Relaxed crystal structures

KTlF4 (I41/a), relaxed in r2SCAN:
{"group": "I4_1/a", "origin": 2, "cell": {"a": 5.837, "c": 11.077}, "sites": [["Tl", "4a", 0, 0.25, 0.125], ["K", "4b", 0, 0.25, 0.625], ["F", "16f", 0.2184, 0.0352, 0.2315]]}

KBiF4 (P21), relaxed in r2SCAN:
{"group": "P2_1", "cell": {"a": 6.308, "b": 3.821, "c": 7.767, "beta": 93.06}, "sites": [["K", "2a", 0.2472, 0, 0.4022], ["Bi", "2a", 0.239, 0.4276, 0.8781], ["F", "2a", 0.0608, 0.0271, 0.7228], ["F", "2a", 0.1421, 0.0023, 0.0716], ["F", "2a", 0.3451, 0.4956, 0.6147], ["F", "2a", 0.4878, 0.0079, 0.8696]]}

KLuF4 (P21/m), relaxed in r2SCAN:
{"group": "P2_1/m", "cell": {"a": 5.945, "b": 3.517, "c": 7.774, "beta": 85.9}, "sites": [["Lu", "2e", 0.2392, 0.25, 0.1125], ["K", "2e", 0.7597, 0.25, 0.4036], ["F", "2e", 0.8579, 0.25, 0.0642], ["F", "2e", 0.5031, 0.25, 0.8832], ["F", "2e", 0.3448, 0.25, 0.3676], ["F", "2e", 0.9358, 0.25, 0.7423]]}

KTlF4 (P21/m), relaxed in r2SCAN:
{"group": "P2_1/m", "cell": {"a": 6.068, "b": 3.551, "c": 7.715, "beta": 86.62}, "sites": [["Tl", "2e", 0.2433, 0.25, 0.1149], ["K", "2e", 0.7609, 0.25, 0.3964], ["F", "2e", 0.8537, 0.25, 0.061], ["F", "2e", 0.4858, 0.25, 0.8757], ["F", "2e", 0.3486, 0.25, 0.3744], ["F", "2e", 0.9364, 0.25, 0.7334]]}

KTlF4 (P2/c), relaxed in r2SCAN:
{"group": "P2/c", "cell": {"a": 6.179, "b": 5.47, "c": 5.471, "beta": 91.53}, "sites": [["Tl", "2e", 0, 0.2421, 0.25], ["K", "2f", 0.5, 0.7474, 0.25], ["F", "4g", 0.2081, 1.0228, 0.0114], ["F", "4g", 0.2085, 0.4767, 0.4673]]}

KLuF4 (Pmn21), relaxed in r2SCAN:
{"group": "Pmn2_1", "cell": {"a": 3.526, "b": 6.789, "c": 6.93}, "sites": [["Lu", "2a", 0, -0.0162, 0.104], ["K", "2a", 0, 0.4962, 0.3842], ["F", "2a", 0, 0.6725, 0.0774], ["F", "2a", 0, 0.1032, 0.4091], ["F", "2a", 0, 0.1392, 0.8062], ["F", "2a", 0, 0.7993, 0.6239]]}

KBiF4 (P21), relaxed in PBE0:
{"group": "P2_1", "cell": {"a": 6.461, "b": 4.076, "c": 7.684, "beta": 93.36}, "sites": [["K", "2a", 0.2542, 0, 0.4121], ["Bi", "2a", 0.2375, 0.4017, 0.8814], ["F", "2a", 0.0576, 0.0733, 0.7178], ["F", "2a", 0.1366, 0.031, 0.076], ["F", "2a", 0.3448, 0.5007, 0.6189], ["F", "2a", 0.4744, 0.0295, 0.8718]]}
